Relaxed point defects in TiSrAu2O4 (C2/c)

Each is one defect in a periodic cell, named by the atoms that it adds and removes. Nearby atoms may have rearranged, and its site needn't be the most stable one. Unless it was free, the lattice is the bulk crystal's, which may come from another functional.

Ti in place of one O atom (Au20O39Sr10Ti11, charge +1, atomic moments summing to 0.9 μB), loosely relaxed in r2SCAN:
80
Lattice="-7.8272 -3.504 5.4166 3.2243 -3.504 10.9692 -6.2929 10.5121 -0.0453" pbc="T T T"
Ti -1.646 0.88 1.047
O -5.607 5.871 1.178
Au -3.776 2.716 1.259
Sr -7.27 8.013 1.315
Au -3.666 6.192 1.647
O -1.878 2.504 1.86
O -0.819 0.041 2.551
O -6.137 4.044 3.241
O -6.045 1.313 3.648
O -6.105 8.293 3.558
Au -10.463 7.907 3.666
Au -4.221 4.308 3.834
Ti -7.312 2.648 4.041
Sr -7.055 6.089 4.137
Sr -7.036 -0.934 4.183
Au -4.121 0.99 4.208
O -8.547 8.295 4.196
Ti -0.931 -0.893 4.366
O -2.242 0.622 4.928
O -8.611 4.155 4.852
O -13.174 6.166 5.905
O -6.96 2.844 6.009
O -0.775 -0.837 6.248
O -0.755 2.299 6.559
Au -11.319 5.705 6.585
O -7.082 5.849 6.554
Sr -2.478 -2.622 6.718
O -7.076 -1.24 6.722
Sr -8.507 0.998 6.677
Au -5.109 2.454 6.739
Sr -2.267 4.341 6.71
Ti -8.203 4.332 6.806
Au 1.143 -1.107 6.858
Ti -1.949 0.864 6.932
Au -5.173 6.161 7.068
Au -5.175 -0.721 7.221
Ti -6.893 -3.002 7.296
O -9.473 5.633 7.296
O -3.214 2.161 7.359
O -9.538 2.954 7.587
O -3.247 6.374 7.649
O -3.245 -0.531 7.7
O -7.647 4.015 8.708
O -1.326 0.576 8.77
O -1.421 -2.197 8.989
O -7.69 1.3 9.05
Au -5.719 4.27 9.294
Au 0.519 -2.457 9.479
Sr -8.623 -0.956 9.527
Ti -8.937 2.628 9.516
Ti -2.705 -0.929 9.591
Au -12.029 4.513 9.582
Sr -8.623 6.103 9.601
Au -5.783 1.078 9.651
O -10.134 1.161 9.732
Sr -2.286 2.6 9.727
Au -6.226 -2.933 9.794
O -3.813 4.672 9.834
O -3.828 -2.313 9.876
O 2.388 -2.834 10.304
O -3.914 0.766 10.342
O -10.171 4.152 10.277
O -2.395 -0.629 11.524
O -8.599 2.782 11.467
O -2.428 -4.759 12.063
Au -6.743 2.454 12.194
Ti -9.828 4.347 12.224
Au -0.368 -4.106 12.262
Sr -3.807 -2.628 12.275
Ti -3.611 0.896 12.278
Au -6.677 -0.822 12.498
O -4.841 2.224 12.807
O -4.796 -4.861 12.868
O -4.769 -0.533 13.118
O -9.18 4.031 14.164
O -9.15 1.296 14.455
Au -7.221 -2.673 14.738
Ti -10.421 2.571 14.861
Au -7.233 0.999 15.056
O -5.292 -2.333 15.215

Ti in place of one O atom (Au20O39Sr10Ti11, charge -1, atomic moments summing to 0.9 μB), loosely relaxed in r2SCAN:
80
Lattice="-7.8272 -3.504 5.4166 3.2243 -3.504 10.9692 -6.2929 10.5121 -0.0453" pbc="T T T"
Ti -0.437 0.825 1.342
Au -3.61 2.367 1.281
Au -3.659 6.157 1.492
O -1.691 2.145 1.852
O -1.725 -0.586 2.17
O -6.07 4.007 3.251
O -6.194 8.304 3.52
O -6.138 1.334 3.589
Au -4.1 4.229 3.727
Ti -7.425 2.664 3.827
Au -10.491 7.8 3.821
Ti -1.164 -0.888 4.021
Sr -6.98 6.062 4.149
Au -4.231 1.008 4.154
O -8.577 8.115 4.316
O -8.553 1.197 4.368
O -2.368 0.596 4.843
O -8.477 4.072 4.811
O -0.725 -0.695 6.004
O -13.357 6.298 5.995
O -7.056 -1.254 6.495
O -0.763 2.288 6.608
O -7.114 5.729 6.579
Au -5.037 2.367 6.654
O -7.026 2.832 6.68
Au -11.485 6.01 6.653
Sr -2.168 -2.608 6.788
Au 1.108 -1.068 6.762
Ti -1.911 0.737 6.84
Sr -8.572 0.858 6.788
Ti -8.486 4.397 6.753
Sr -2.306 4.392 6.757
Au -5.127 -0.86 6.998
O -3.141 2.118 7.176
Au -5.223 6.073 7.234
O -9.596 5.796 7.265
O -9.62 2.931 7.493
O -3.195 -0.578 7.591
O -3.282 6.415 7.758
Ti -6.488 3.172 8.649
O -7.688 -2.984 8.7
O -1.309 0.492 8.719
O -8.048 4.164 8.702
O -1.366 -2.132 9.13
Au -6.152 0.592 9.218
Au -5.788 -2.62 9.281
Au -12.129 4.652 9.513
Sr -8.731 -1.007 9.617
Ti -2.644 -0.805 9.619
O -9.974 1.131 9.621
Sr -2.13 2.594 9.577
Ti -9.254 2.909 9.643
Au 0.563 -2.401 9.698
Sr -8.665 6.23 9.656
O -3.882 -2.245 9.79
O -3.495 4.564 9.763
Au -5.819 5.332 9.99
O -3.71 0.695 10.314
O -10.291 4.425 10.253
O 2.441 -2.813 10.388
Au -6.278 2.608 11.127
O -8.94 2.865 11.502
O -2.253 -0.826 11.56
O -2.321 2.329 11.98
O -2.401 -4.697 12.151
Sr -3.86 -2.695 12.171
Ti -3.513 0.884 12.203
Sr -3.831 4.318 12.176
Ti -9.855 4.31 12.356
Au -6.69 -0.862 12.479
Au -0.46 -4.349 12.616
O -4.86 -4.862 12.824
O -4.729 2.052 12.848
O -4.751 -0.639 13.031
O -9.175 4.062 14.19
O -8.973 1.331 14.371
Au -7.219 -2.757 14.771
Au -7.119 1.016 15.037
Ti -10.341 2.551 15.005
Sr -3.874 -4.416 15.097

Ti in place of one Sr atom (Au20O40Sr9Ti11, charge +2), loosely relaxed in r2SCAN:
80
Lattice="-7.8272 -3.504 5.4166 3.2243 -3.504 10.9692 -6.2929 10.5121 -0.0453" pbc="T T T"
Au -3.436 3.09 1.062
Sr -6.955 7.858 1.26
Au -3.658 6.133 1.448
O -1.629 -0.512 2.149
O -6.249 4.128 3.32
O -6.307 8.251 3.665
O -6.291 1.238 3.836
Sr -1.185 2.622 3.875
Au -4.32 4.467 3.912
Ti -7.464 2.67 4.009
Sr -7.713 6.149 4.004
Au -10.667 8.06 3.972
Ti -1.224 -0.823 4.091
Au -4.4 7.873 4.199
Au -4.36 0.893 4.342
O -2.449 -2.158 4.571
O -8.761 1.384 4.812
O -2.414 0.647 4.855
O -8.649 4.082 4.878
O -0.573 -0.521 5.968
O -13.15 6.177 5.984
O -7.072 2.673 6.233
O -6.862 -1.422 6.343
O -6.807 5.653 6.261
Au -11.208 6.012 6.564
Ti -7.823 -2.9 6.748
Ti -1.84 0.872 6.798
Ti -8.527 1.404 6.815
Au -5.115 2.423 6.77
Sr -2.008 4.348 6.774
Ti -8.053 4.413 6.783
Au -4.959 -1.058 6.932
O -9.284 -0.283 6.926
Au -4.941 6.015 6.86
Sr -1.459 -2.554 6.96
O -9.269 5.823 7.031
O -3.159 2.17 7.153
O -9.531 2.852 7.421
O -3.062 -0.723 7.613
O -3.119 6.412 7.597
O -7.771 1.32 8.627
O -7.71 -2.865 8.704
O -1.382 0.646 8.726
O -7.828 4.177 8.745
Au -5.875 4.463 9.321
O -1.496 -2.275 9.415
Au -5.88 0.944 9.435
Au -5.87 -2.481 9.461
Sr -2.685 2.575 9.539
Sr -9.312 6.144 9.453
Ti -2.783 -0.848 9.551
Ti -9.019 2.727 9.576
O -10.196 1.298 9.798
O -3.929 4.785 9.784
Au 0.4 -2.667 10.01
O -3.983 -2.17 10.091
O -4.017 0.618 10.292
O -10.302 4.06 10.254
O 2.352 -2.99 10.556
O -8.527 2.805 11.393
O -2.184 -0.493 11.497
O -8.499 -1.223 11.793
O -8.41 5.593 11.802
Au -6.479 -4.289 11.984
O -2.36 2.288 11.975
Au -6.657 2.441 12.007
Ti -3.48 0.808 12.288
Ti -9.743 4.398 12.288
Au -0.248 -4.487 12.437
Sr -2.984 -2.617 12.393
Au -6.58 -1.015 12.393
O -4.592 -4.669 12.577
O -4.808 2.086 12.614
O -4.677 -0.792 13.109
O -9.334 4.219 14.244
O -9.227 1.286 14.585
Au -7.389 -2.443 14.936
Ti -10.473 2.629 14.911
Sr -4.597 -4.357 15.116
Au -7.339 0.852 15.168

Ti in place of one Sr atom (Au20O40Sr9Ti11, charge +1, atomic moments summing to 0.9 μB), loosely relaxed in r2SCAN:
80
Lattice="-7.8272 -3.504 5.4166 3.2243 -3.504 10.9692 -6.2929 10.5121 -0.0453" pbc="T T T"
Au -3.419 3.085 1.086
Sr -7.028 7.856 1.238
Au -3.685 6.175 1.445
O -1.634 -0.489 2.155
O -6.264 4.115 3.319
O -6.305 8.258 3.64
O -6.291 1.235 3.841
Au -4.334 4.442 3.898
Ti -7.49 2.655 4.027
Sr -7.68 6.144 3.994
Au -10.663 8.049 3.963
Ti -1.207 -0.824 4.093
Au -4.397 7.896 4.213
Au -4.356 0.904 4.337
O -2.441 -2.159 4.558
O -8.764 1.376 4.806
O -2.408 0.655 4.855
O -8.654 4.094 4.863
O -0.569 -0.525 5.97
O -13.17 6.152 5.991
O -7.073 2.693 6.226
O -6.849 -1.443 6.345
O -6.823 5.668 6.258
Au -11.225 6.006 6.569
Sr -2.032 4.371 6.743
Ti -7.824 -2.912 6.75
Ti -1.857 0.869 6.799
Au -5.119 2.437 6.776
Ti -8.071 4.421 6.777
Au -4.951 -1.057 6.933
O -9.267 -0.308 6.949
Ti -8.501 1.393 6.868
Au -4.959 6.034 6.865
Sr -1.476 -2.556 6.954
O -9.282 5.845 7.026
O -3.164 2.168 7.174
O -9.555 2.884 7.39
O -3.057 -0.719 7.613
O -3.138 6.422 7.606
O -7.691 -2.878 8.707
O -1.38 0.626 8.733
O -7.716 1.308 8.679
O -7.813 4.199 8.711
Sr -8.96 -0.874 9.315
Au -5.866 4.462 9.297
O -1.483 -2.284 9.408
Au -5.84 0.925 9.449
Au -5.851 -2.485 9.463
Ti -9.038 2.686 9.472
Sr -9.307 6.124 9.456
Ti -2.751 -0.84 9.564
Sr -2.633 2.583 9.555
O -10.216 1.251 9.773
O -3.922 4.771 9.776
Au 0.413 -2.668 9.994
O -3.963 -2.167 10.082
O -3.973 0.616 10.301
O -10.324 4.081 10.306
O 2.358 -2.995 10.551
O -8.558 2.824 11.395
O -2.164 -0.497 11.514
O -8.511 -1.222 11.818
O -8.409 5.622 11.797
Au -6.473 -4.293 12.004
O -2.393 2.312 11.991
Au -6.705 2.428 12.022
Ti -9.722 4.375 12.244
Ti -3.495 0.804 12.293
Au -0.257 -4.449 12.444
Sr -3.006 -2.614 12.396
Au -6.587 -1.013 12.398
O -4.583 -4.672 12.59
O -4.836 2.071 12.618
O -4.68 -0.795 13.103
O -9.331 4.204 14.248
O -9.226 1.287 14.562
Au -7.385 -2.448 14.941
Ti -10.467 2.632 14.904
Sr -4.585 -4.359 15.12
Au -7.339 0.866 15.151

Ti in place of one Au atom (Au19O40Sr10Ti11, charge +3), loosely relaxed in r2SCAN:
80
Lattice="-7.8272 -3.504 5.4166 3.2243 -3.504 10.9692 -6.2929 10.5121 -0.0453" pbc="T T T"
Ti -0.592 0.898 1.2
Au -3.667 2.464 1.247
Au -3.664 6.242 1.595
O -1.73 2.229 1.825
O -1.583 -0.442 2.251
O -6.127 4.063 3.21
O -6.065 1.363 3.552
O -6.057 8.369 3.599
Au -4.194 4.331 3.754
Au -10.441 7.801 3.756
Ti -7.324 2.656 4.03
Au -4.157 1.095 4.144
Sr -7.056 6.098 4.142
Sr -6.939 -0.869 4.16
Ti -1.055 -0.856 4.192
O -8.534 8.228 4.281
O -8.631 4.209 4.823
O -2.289 0.705 4.87
O -13.334 6.336 5.913
O -7.042 2.824 5.993
O -0.744 -0.708 6.124
Au -11.432 5.942 6.511
O -7.058 -1.285 6.642
O -0.799 2.329 6.607
O -7.086 5.825 6.58
Sr -8.637 0.946 6.671
Au -5.194 2.409 6.709
Sr -2.397 4.42 6.684
Sr -2.277 -2.605 6.789
Au 1.138 -1.074 6.83
Ti -1.987 0.905 6.788
Ti -8.29 4.357 6.768
Au -5.182 6.243 7.096
O -9.571 5.703 7.225
Au -5.195 -0.954 7.278
O -3.276 2.128 7.277
O -9.559 2.997 7.587
O -3.24 6.49 7.651
O -3.276 -0.588 7.77
O -7.648 4.022 8.664
Ti -5.659 -3.402 8.757
O -1.314 0.609 8.783
O -7.643 1.34 9.014
O -7.363 -2.938 9.052
O -1.532 -2.197 9.15
Au -5.713 4.277 9.231
Ti -2.458 -0.634 9.548
Ti -8.885 2.643 9.495
Sr -8.554 -0.868 9.57
Au -5.734 1.068 9.605
Sr -2.33 2.682 9.642
Au -11.984 4.603 9.61
O -4.346 -2.823 9.743
Au 0.438 -2.414 9.678
O -10.114 1.199 9.686
Sr -8.489 6.04 9.664
O -3.825 4.723 9.771
O 2.359 -2.704 10.328
O -3.865 0.693 10.307
O -10.147 4.243 10.304
O -2.325 -0.717 11.495
O -8.596 2.818 11.453
O -2.35 2.344 12.061
O -2.257 -4.676 12.15
Sr -3.876 -2.602 12.184
Au -6.727 2.45 12.157
Sr -3.908 4.427 12.21
Ti -3.572 0.878 12.289
Ti -9.78 4.385 12.285
Au -6.718 -0.774 12.549
Au -0.345 -4.223 12.663
O -4.759 -4.838 12.784
O -4.816 2.183 12.754
O -4.786 -0.528 13.105
O -9.159 4.044 14.184
O -9.169 1.339 14.45
Au -7.188 -2.683 14.735
Ti -10.403 2.635 14.919
Au -7.265 1.067 15.075
O -5.281 -2.346 15.208

Ti in place of one Au atom (Au19O40Sr10Ti11, charge +2, atomic moments summing to 0.9 μB), loosely relaxed in r2SCAN:
80
Lattice="-7.8272 -3.504 5.4166 3.2243 -3.504 10.9692 -6.2929 10.5121 -0.0453" pbc="T T T"
Au -3.656 2.455 1.248
Ti -0.528 0.897 1.313
Au -3.641 6.214 1.592
O -1.728 2.211 1.845
O -1.649 -0.484 2.23
O -6.123 4.061 3.216
O -6.08 1.349 3.547
O -6.049 8.38 3.59
Au -10.448 7.813 3.746
Au -4.193 4.325 3.771
Ti -7.325 2.652 4.032
Ti -1.049 -0.836 4.143
Au -4.174 1.087 4.145
Sr -7.055 6.11 4.141
Sr -6.986 -0.876 4.153
O -8.522 1.172 4.259
O -8.537 8.226 4.264
O -8.622 4.214 4.823
O -2.31 0.716 4.876
O -13.328 6.316 5.941
O -7.032 2.825 5.992
O -0.752 -0.69 6.098
Au -11.44 5.906 6.549
O -7.061 -1.215 6.606
O -0.793 2.321 6.621
O -7.09 5.838 6.58
Sr -8.607 0.925 6.687
Au -5.178 2.439 6.713
Sr -2.378 4.43 6.713
Sr -2.336 -2.602 6.762
Au 1.129 -1.052 6.801
Ti -2.002 0.894 6.79
Ti -8.287 4.355 6.769
Au -5.189 6.247 7.106
Au -5.188 -0.851 7.212
O -9.566 5.679 7.234
O -3.263 2.156 7.292
O -9.538 2.977 7.588
O -3.252 -0.55 7.733
O -3.247 6.493 7.662
O -7.648 4.025 8.676
O -7.526 -2.908 8.819
O -1.322 0.589 8.797
Ti -5.687 -3.375 8.879
O -7.639 1.335 9.036
O -1.475 -2.19 9.115
Au -5.716 4.284 9.245
Ti -2.473 -0.68 9.528
Ti -8.881 2.643 9.507
Sr -8.576 -0.863 9.595
Au -5.726 1.061 9.615
Sr -2.307 2.677 9.646
Au -11.988 4.52 9.62
Sr -8.518 6.061 9.634
O -4.239 -2.746 9.728
Au 0.484 -2.431 9.696
O -10.115 1.201 9.707
O -3.82 4.712 9.774
O -3.854 0.691 10.31
O -10.139 4.209 10.308
O 2.386 -2.749 10.395
O -2.309 -0.725 11.483
O -8.582 2.807 11.468
O -2.287 -4.679 12.119
O -2.332 2.326 12.06
Sr -3.873 -2.604 12.16
Au -6.712 2.446 12.166
Sr -3.902 4.423 12.208
Ti -3.556 0.87 12.285
Ti -9.796 4.379 12.28
Au -6.71 -0.784 12.548
Au -0.38 -4.244 12.627
O -4.774 -4.836 12.769
O -4.798 2.177 12.755
O -4.777 -0.537 13.102
O -9.171 4.052 14.182
O -9.169 1.354 14.476
Au -7.202 -2.681 14.75
Ti -10.416 2.649 14.951
Au -7.254 1.078 15.067

Au in place of one O atom (Au21O39Sr10Ti10, charge +1), loosely relaxed in r2SCAN:
80
Lattice="-7.8272 -3.504 5.4166 3.2243 -3.504 10.9692 -6.2929 10.5121 -0.0453" pbc="T T T"
Au -3.584 2.411 1.244
Sr -6.988 7.896 1.261
Ti -0.37 0.814 1.378
Au -3.608 6.159 1.501
O -1.652 2.169 1.726
O -1.711 -0.569 2.18
O -6.054 4.063 3.282
O -6.152 1.277 3.524
O -6.198 8.305 3.576
Au -4.103 4.371 3.834
Au -10.532 7.786 3.785
Ti -7.302 2.641 4.046
Ti -1.158 -0.894 4.087
Sr -1.249 2.452 4.127
Sr -7.138 6.082 4.126
Au -4.278 0.908 4.153
O -8.63 8.149 4.3
O -8.596 1.214 4.379
O -2.44 0.51 4.899
O -8.707 4.237 4.861
O -6.951 2.959 5.928
O -13.339 6.32 5.967
O -0.773 -0.722 6.072
Au -4.967 2.753 6.369
O -7.019 -1.252 6.508
O -0.647 2.111 6.62
O -7.09 5.85 6.588
Sr -8.497 0.898 6.749
Ti -8.344 4.438 6.74
Au -11.48 5.989 6.711
Sr -2.367 -2.564 6.793
Au 1.093 -1.085 6.767
Ti -1.955 0.786 6.849
O -3.085 2.354 6.978
Au -5.119 6.107 7.002
Au -5.142 -0.79 7.054
O -9.566 5.717 7.319
O -9.515 2.962 7.528
O -3.156 6.327 7.533
O -3.247 -0.45 7.688
Au -6.021 1.612 8.465
O -7.723 -2.941 8.742
O -7.765 4.05 8.74
O -1.423 0.634 8.833
O -1.334 -2.09 9.093
Au -5.775 -2.633 9.292
Au -5.856 4.365 9.331
Sr -2.735 2.597 9.502
Ti -9.231 3.016 9.507
Au -12.129 4.622 9.541
Ti -2.735 6.148 9.526
Au 0.573 -2.431 9.64
Ti -2.625 -0.806 9.646
Sr -8.494 6.233 9.633
O -9.937 1.277 9.698
O -3.821 -2.309 9.751
O -3.972 4.776 9.825
O -10.257 4.374 10.238
O 2.43 -2.846 10.341
Au -6.402 0.105 10.373
O -3.824 0.607 10.428
O -8.503 3.047 11.329
O -2.256 -0.8 11.6
O -2.289 2.304 11.956
Au -6.613 2.587 12.012
O -2.352 -4.639 12.108
Sr -3.925 -2.62 12.179
Sr -9.496 0.943 12.2
Ti -3.466 0.843 12.253
Ti -9.796 4.387 12.321
Au -0.416 -4.319 12.583
Au -6.662 -0.98 12.735
O -4.761 2.164 12.701
O -4.827 -4.899 12.762
O -4.749 -0.539 13.19
O -9.231 4.037 14.153
O -9.297 1.274 14.638
Au -7.325 -2.638 14.897
Sr -3.925 -4.408 15.092
Au -7.386 1.003 15.198

Au in place of one O atom (Au21O39Sr10Ti10, charge +3), loosely relaxed in r2SCAN:
80
Lattice="-7.8272 -3.504 5.4166 3.2243 -3.504 10.9692 -6.2929 10.5121 -0.0453" pbc="T T T"
O -5.55 5.872 1.113
Au -3.666 2.364 1.285
Ti -0.468 0.869 1.355
Au -3.657 6.29 1.6
O -1.741 2.152 1.832
O -1.725 -0.527 2.171
O -6.053 4.055 3.261
O -6.18 8.312 3.52
O -6.095 1.336 3.552
Au -4.059 4.309 3.719
Au -10.481 7.793 3.726
Ti -7.317 2.65 4.038
Ti -1.103 -0.869 4.073
Sr -7.1 6.102 4.069
Sr -7 -0.865 4.196
Au -4.209 1.099 4.183
O -8.603 8.194 4.269
O -8.652 4.231 4.826
O -2.355 0.704 4.876
O -13.305 6.322 5.937
O -0.759 -0.656 6.03
O -7.065 2.781 5.999
O -7.058 5.838 6.528
O -7.128 -1.106 6.637
Sr -8.795 0.915 6.623
Au -11.438 5.973 6.642
Au -5.199 2.378 6.659
O -0.8 2.355 6.652
Ti -8.31 4.434 6.724
Sr -2.258 4.443 6.675
Sr -2.318 -2.555 6.756
Au 1.096 -1.047 6.75
Ti -2.004 0.865 6.843
Au -5.15 6.242 7.019
Au -5.234 -0.693 7.187
O -3.281 2.215 7.233
O -9.535 5.732 7.259
O -9.532 3.041 7.538
O -3.219 6.481 7.587
O -3.267 -0.485 7.665
O -7.65 -3.013 8.66
O -1.36 0.581 8.729
O -7.711 4.083 8.73
Au -5.672 -2.88 9.121
O -1.291 -2.077 9.087
Au -6.149 1.846 9.167
Au -5.77 4.5 9.246
Ti -9.208 3.004 9.496
Au -12.119 4.619 9.535
Sr -8.688 -0.988 9.57
Ti -2.592 -0.809 9.567
O -9.878 1.227 9.564
Sr -2.325 2.639 9.613
Sr -8.463 6.239 9.641
O -3.771 -2.387 9.699
Au 0.61 -2.371 9.661
O -3.851 4.775 9.733
Au -5.755 -0.476 10.217
O -10.245 4.353 10.249
O -3.719 0.707 10.336
O 2.47 -2.77 10.369
O -8.572 2.91 11.325
O -2.302 -0.784 11.56
Au -6.7 2.411 11.911
O -2.345 -4.634 12.107
Sr -3.928 -2.603 12.202
Sr -3.891 4.417 12.161
Ti -3.46 0.852 12.252
Ti -9.842 4.434 12.321
Au -0.437 -4.254 12.613
O -4.824 2.127 12.573
Au -6.747 -0.728 12.674
O -4.826 -4.833 12.784
O -4.781 -0.499 13.162
O -9.19 4.079 14.136
O -9.188 1.364 14.471
Au -7.242 -2.707 14.673
Ti -10.436 2.684 14.958
Au -7.299 1.085 15.092
O -5.335 -2.327 15.198

Au in place of one O atom (Au21O39Sr10Ti10, charge -1), loosely relaxed in r2SCAN:
80
Lattice="-7.8272 -3.504 5.4166 3.2243 -3.504 10.9692 -6.2929 10.5121 -0.0453" pbc="T T T"
O -5.563 5.876 1.126
Ti -0.577 0.854 1.196
Au -3.633 2.468 1.242
Au -3.653 6.209 1.626
O -1.728 2.184 1.856
O -1.659 -0.525 2.212
O -6.126 4.067 3.272
O -6.058 1.347 3.565
O -6.197 8.195 3.631
Au -10.53 7.722 3.706
Au -4.21 4.331 3.825
Ti -7.326 2.644 4.044
Sr -6.941 -0.913 4.087
Ti -1.143 -0.964 4.189
Au -4.157 1.048 4.165
Sr -7.144 6.055 4.174
O -8.664 8.125 4.313
O -8.669 4.153 4.849
O -2.306 0.626 4.877
O -13.344 6.227 5.792
O -7.048 2.805 6
O -0.806 -0.781 6.113
O -7.122 -1.205 6.465
O -7.167 5.831 6.613
Au -11.501 5.874 6.573
Sr -8.601 0.886 6.658
O -0.883 2.329 6.663
Au -5.196 2.393 6.725
Sr -2.426 4.355 6.714
Sr -2.472 -2.63 6.79
Au 1.11 -1.08 6.751
Ti -8.358 4.336 6.798
Ti -1.996 0.82 6.885
Au -5.234 6.208 7.041
Au -5.245 -0.843 7.171
O -3.296 2.125 7.33
O -9.624 5.632 7.278
O -3.283 6.46 7.544
O -9.543 2.928 7.58
O -3.293 -0.555 7.728
Au -6.803 -3.266 8.624
O -1.313 0.528 8.732
O -7.673 4.023 8.686
O -1.273 -2.18 8.95
O -7.68 1.326 8.987
Au -5.72 4.243 9.208
Ti -8.884 2.631 9.512
Au 0.608 -2.412 9.57
Sr -8.714 -0.903 9.606
Ti -2.563 -0.922 9.583
Au -5.718 1.234 9.612
Au -12.078 4.501 9.598
Sr -8.465 6.12 9.604
O -10.129 1.194 9.734
Sr -2.211 2.58 9.65
O -3.807 4.622 9.687
O -3.582 -2.388 9.83
O 2.471 -2.803 10.243
Au -5.805 -1.408 10.174
O -10.167 4.238 10.248
O -3.832 0.827 10.364
O -8.589 2.792 11.442
O -2.274 -0.633 11.533
O -2.304 -4.705 12.072
Sr -3.828 -2.594 12.221
Au -6.716 2.46 12.167
Ti -9.865 4.37 12.174
Sr -3.853 4.405 12.169
Ti -3.56 0.887 12.284
Au -0.387 -4.299 12.607
Au -6.764 -0.732 12.627
O -4.785 -4.818 12.733
O -4.807 2.213 12.793
O -4.758 -0.494 13.154
O -9.223 3.998 14.073
O -9.173 1.302 14.378
Au -7.201 -2.74 14.69
Ti -10.43 2.601 14.861
Au -7.281 1.02 15.037
O -5.285 -2.373 15.193

Au in place of one O atom (Au21O39Sr10Ti10, charge +2, atomic moments summing to 0.8 μB), loosely relaxed in r2SCAN:
80
Lattice="-7.8272 -3.504 5.4166 3.2243 -3.504 10.9692 -6.2929 10.5121 -0.0453" pbc="T T T"
O -5.546 5.878 1.113
Au -3.64 2.373 1.28
Ti -0.442 0.86 1.352
Au -3.645 6.277 1.595
O -1.711 2.161 1.812
O -1.716 -0.524 2.177
O -6.054 4.056 3.259
O -6.099 1.331 3.54
O -6.166 8.314 3.52
Au -4.073 4.311 3.733
Au -10.478 7.802 3.736
Ti -7.308 2.654 4.029
Ti -1.088 -0.869 4.083
Sr -7.082 6.106 4.074
Sr -7.022 -0.865 4.167
Au -4.21 1.076 4.174
O -8.591 8.192 4.269
O -8.652 4.249 4.815
O -2.361 0.677 4.887
O -13.314 6.31 5.941
O -0.748 -0.669 6.033
O -7.057 2.821 5.982
O -7.064 5.844 6.529
O -7.093 -1.149 6.588
Sr -8.72 0.918 6.649
O -0.795 2.339 6.644
Au 1.109 -1.052 6.746
Au -5.188 2.427 6.658
Ti -8.317 4.437 6.708
Sr -2.25 4.438 6.691
Au -11.445 5.971 6.652
Sr -2.322 -2.552 6.756
Ti -2.013 0.867 6.848
Au -5.151 6.24 7.023
Au -5.203 -0.722 7.142
O -3.272 2.22 7.244
O -9.536 5.733 7.263
O -9.522 3.033 7.545
O -3.221 6.476 7.596
O -3.254 -0.488 7.668
O -7.647 -3.003 8.673
O -1.358 0.58 8.74
O -7.703 4.091 8.726
O -1.295 -2.083 9.083
Au -6.475 1.84 9.089
Au -5.671 -2.861 9.162
Au -5.758 4.474 9.258
Ti -9.177 2.978 9.508
Au -12.098 4.625 9.522
Sr -8.732 -0.99 9.569
Ti -2.585 -0.802 9.586
O -9.906 1.231 9.593
Sr -2.323 2.638 9.621
Sr -8.465 6.236 9.634
O -3.768 -2.375 9.717
Au 0.608 -2.381 9.654
O -3.843 4.754 9.745
Au -5.826 -0.398 10.114
O -10.224 4.346 10.23
O 2.466 -2.785 10.362
O -3.705 0.708 10.354
O -8.601 2.93 11.382
O -2.283 -0.796 11.568
Au -6.714 2.435 11.99
O -2.337 -4.631 12.103
Sr -3.93 -2.6 12.19
Ti -3.477 0.862 12.244
Sr -3.9 4.414 12.17
Ti -9.811 4.417 12.316
Au -0.426 -4.254 12.608
Au -6.73 -0.75 12.639
O -4.818 2.138 12.622
O -4.813 -4.843 12.763
O -4.771 -0.506 13.15
O -9.189 4.08 14.145
O -9.192 1.364 14.471
Au -7.243 -2.695 14.696
Ti -10.444 2.678 14.959
Au -7.296 1.09 15.076
O -5.335 -2.316 15.22

Au in place of one Sr atom (Au21O40Sr9Ti10, charge +1), loosely relaxed in r2SCAN:
80
Lattice="-7.8272 -3.504 5.4166 3.2243 -3.504 10.9692 -6.2929 10.5121 -0.0453" pbc="T T T"
Au -3.406 5.851 1.338
Sr -6.285 7.885 1.342
Ti -0.556 0.725 1.425
O -1.845 1.926 1.725
O -1.601 -0.783 2.065
O -6.151 4.144 3.273
O -6.216 1.296 3.634
Au -10.592 7.871 3.772
O -6.181 8.28 3.76
Au -4.262 4.498 3.937
Sr -1.276 2.607 3.985
Sr -7.468 6.115 4.028
Ti -1.16 -0.872 4.12
Ti -7.342 2.712 4.118
Au -4.299 0.908 4.205
Sr -7.233 -0.88 4.25
O -8.708 8.267 4.318
O -8.708 4.115 4.844
O -2.401 0.565 4.867
O -8.621 1.169 4.859
O -6.756 3.155 5.891
O -13.206 6.563 5.928
O -0.752 -0.729 6.093
Au -4.891 2.732 6.53
O -7.058 5.897 6.482
Au -11.362 6.087 6.62
O -7.216 -0.809 6.693
Ti -8.134 4.379 6.748
Sr -2.355 -2.579 6.77
Au 1.127 -1.042 6.795
Ti -1.814 0.849 6.839
Au -8.203 1.012 6.903
Au -5.086 6.106 6.936
Au -5.229 -0.595 7.106
O -3.011 2.306 7.073
O -9.514 5.577 7.214
O -9.313 2.656 7.367
O -3.253 -0.467 7.645
O -3.141 6.316 7.551
O -7.759 -2.924 8.714
O -7.717 4.033 8.67
O -1.398 0.691 8.808
O -7.762 1.149 8.904
O -1.393 -2.132 9.062
Au -5.805 -2.65 9.267
Au -5.845 4.422 9.368
Ti -2.668 -0.837 9.512
Sr -2.981 2.579 9.488
Au 0.523 -2.464 9.618
Au -5.886 0.842 9.614
Ti -9.013 2.707 9.555
Sr -8.658 6.124 9.55
Ti -2.753 6.186 9.553
O -3.861 -2.322 9.74
Au -12.089 4.469 9.67
O -10.189 1.326 9.955
O -3.99 4.846 9.992
O -10.165 4.167 10.25
O 2.384 -2.837 10.359
O -4.024 0.544 10.372
O -8.344 2.847 11.299
O -2.312 -0.7 11.488
O -8.387 -1.348 11.79
O -2.121 2.102 11.837
O -2.297 -4.768 12.011
Au -6.449 2.612 11.965
Au -0.451 -1.083 12.137
Sr -3.732 -2.61 12.217
Ti -3.408 0.818 12.277
Sr -9.416 0.903 12.34
Ti -9.873 4.386 12.275
Au -0.331 -4.512 12.44
Au -6.567 -0.967 12.509
O -4.56 2.301 12.56
O -4.781 -4.821 12.792
O -4.728 -0.58 13.206
O -9.259 4.053 14.131
O -9.355 1.224 14.783
Au -7.327 -2.588 15.074
Au -7.415 0.885 15.238
